Relaxed structures: Fm-3m Ag(100) on Pm-3n V3Ge(100)

5 cells of Ag(100) on 2 of V3Ge(100), with [031] along [011]; the film is strained by +3.6% and +3.6% in the plane and −5.1% along its normal. The learned potential PET-MAD placed the film on the substrate, for up to three pairs of terminations. DFT then relaxed up to 6 Å on each side of the interface, with the rest of the substrate held and the rest of the film rigid, and the same atoms of each slab alone.

The interface (Ag30Ge10V30), relaxed in r2SCAN+rVV10:
70
Lattice="4.7298 4.7298 0 -4.7298 4.7298 0 0 0 35.84" pbc="T T F"
Ge 2.359 2.367 7.087
Ge 2.359 7.096 7.087
V -3.697 4.729 7.155
V -1.036 4.729 7.154
V 1.033 4.729 7.155
V 3.694 4.729 7.154
V -0.003 2.366 8.124
V -0.003 7.096 8.124
V -2.367 3.553 9.418
V 2.363 3.553 9.418
V -2.369 5.908 9.419
V 2.361 5.908 9.419
Ge -0.003 4.73 9.487
Ge 4.727 4.73 9.487
V 0 2.365 10.573
V 0 7.095 10.573
Ge -2.365 2.365 11.771
Ge 2.365 2.365 11.771
V -3.547 4.73 11.771
V -1.182 4.73 11.771
V 1.182 4.73 11.771
V 3.547 4.73 11.771
V 0.005 2.343 12.967
V -0.005 7.117 12.967
Ge 0 4.73 14.036
V -2.379 3.546 14.116
V 2.385 3.523 14.134
V -2.385 5.936 14.134
V 2.378 5.914 14.116
Ge 0 0 14.17
V -0.003 2.334 15.424
V 0.002 7.126 15.424
V 1.231 4.702 16.27
V -1.232 4.758 16.269
Ge -2.366 2.365 16.433
Ge 2.364 2.365 16.547
V -3.631 4.702 16.616
V 3.629 4.759 16.616
V -0.159 3.137 17.631
V 0.158 6.32 17.633
Ag 1.644 4.377 19.092
Ag -1.648 5.079 19.091
Ag 2.365 7.092 19.181
Ag 0.471 1.256 19.257
Ag -0.47 8.21 19.251
Ag -0.401 3.331 20.999
Ag 0.398 6.13 20.997
Ag 2.366 2.365 21.064
Ag -3.281 4.194 21.201
Ag 3.279 5.263 21.201
Ag 0.493 1.44 23.027
Ag 1.397 4.261 23.021
Ag -1.399 5.199 23.021
Ag -0.494 8.02 23.028
Ag 2.364 7.094 23.059
Ag 2.364 2.365 24.951
Ag -0.474 3.311 24.951
Ag -3.312 4.257 24.951
Ag 3.31 5.203 24.951
Ag 0.472 6.149 24.951
Ag 0.47 1.418 26.898
Ag 1.416 4.256 26.898
Ag -1.422 5.202 26.898
Ag 2.362 7.094 26.898
Ag -0.476 8.04 26.898
Ag 2.361 2.365 28.793
Ag -0.477 3.311 28.793
Ag -3.315 4.257 28.793
Ag 3.307 5.203 28.793
Ag 0.469 6.149 28.793

The strained slab of Fm-3m Ag(100) alone (Ag30), relaxed in r2SCAN+rVV10:
30
Lattice="4.7298 4.7298 0 -4.7298 4.7298 0 0 0 23.04" pbc="T T F"
Ag 0.468 1.42 6.715
Ag 1.414 4.258 6.715
Ag -1.424 5.204 6.715
Ag 2.36 7.096 6.715
Ag -0.478 8.042 6.715
Ag 2.361 2.365 8.61
Ag -0.476 3.311 8.61
Ag -3.314 4.257 8.61
Ag 3.307 5.203 8.61
Ag 0.47 6.149 8.61
Ag 0.47 1.418 10.556
Ag 1.416 4.256 10.556
Ag -1.421 5.202 10.556
Ag 2.362 7.094 10.556
Ag -0.476 8.04 10.556
Ag 2.363 2.364 12.484
Ag -0.475 3.31 12.484
Ag -3.313 4.256 12.484
Ag 3.309 5.202 12.484
Ag 0.471 6.148 12.484
Ag 0.469 1.417 14.43
Ag 1.415 4.255 14.43
Ag -1.423 5.201 14.43
Ag 2.361 7.093 14.43
Ag -0.477 8.039 14.43
Ag 2.36 2.365 16.325
Ag -0.478 3.311 16.325
Ag -3.316 4.257 16.325
Ag 3.306 5.203 16.325
Ag 0.468 6.149 16.325

The interface (Ag30Ge10V30), relaxed in r2SCAN+rVV10:
70
Lattice="4.7298 4.7298 0 -4.7298 4.7298 0 0 0 35.84" pbc="T T F"
V -0.006 2.364 6.8
V -0.006 7.093 6.8
Ge -0.003 4.729 7.742
Ge 4.727 4.729 7.742
V -2.367 3.496 7.947
V 2.363 3.496 7.947
V -2.367 5.96 7.959
V 2.363 5.96 7.959
V 0.002 2.365 8.925
V 0.002 7.095 8.925
V -3.541 4.731 10.203
V -1.185 4.732 10.204
V 1.189 4.731 10.203
V 3.545 4.732 10.204
Ge -2.363 2.367 10.278
Ge 2.367 2.367 10.278
V 0.003 2.365 11.402
V 0.003 7.095 11.402
Ge 0.001 0.001 12.561
V -2.363 3.55 12.584
V 2.369 3.553 12.574
Ge 0.001 4.731 12.566
V -2.366 5.909 12.575
V 2.365 5.912 12.585
V -0.002 2.364 13.752
V 0.004 7.098 13.751
Ge -2.364 2.366 14.922
Ge 2.366 2.366 14.875
V -3.544 4.727 14.908
V -1.176 4.728 14.923
V 1.177 4.734 14.924
V 3.546 4.735 14.907
V -0.008 2.374 16.245
V 0.008 7.086 16.246
V -2.362 3.53 17.238
V 2.34 3.495 17.166
Ge -0.002 4.731 17.249
Ge 4.729 4.729 17.19
V 2.361 5.93 17.237
V -2.343 5.967 17.168
Ag 0.44 1.701 19.187
Ag -0.458 7.758 19.188
Ag 1.467 4.383 19.551
Ag -1.482 5.073 19.552
Ag 2.356 7.093 19.682
Ag 2.356 2.363 21.302
Ag -0.41 3.284 21.447
Ag -3.424 4.299 21.354
Ag 3.406 5.157 21.354
Ag 0.393 6.171 21.448
Ag 0.482 1.419 23.324
Ag 1.444 4.267 23.292
Ag -1.462 5.188 23.292
Ag 2.356 7.093 23.277
Ag -0.5 8.036 23.323
Ag 2.356 2.363 25.223
Ag -0.482 3.309 25.223
Ag -3.32 4.255 25.223
Ag 3.302 5.201 25.223
Ag 0.464 6.147 25.223
Ag 0.461 1.416 27.17
Ag 1.407 4.254 27.17
Ag -1.43 5.2 27.17
Ag 2.353 7.092 27.17
Ag -0.484 8.038 27.17
Ag 2.352 2.363 29.064
Ag -0.486 3.309 29.064
Ag -3.324 4.255 29.064
Ag 3.298 5.201 29.064
Ag 0.46 6.147 29.064
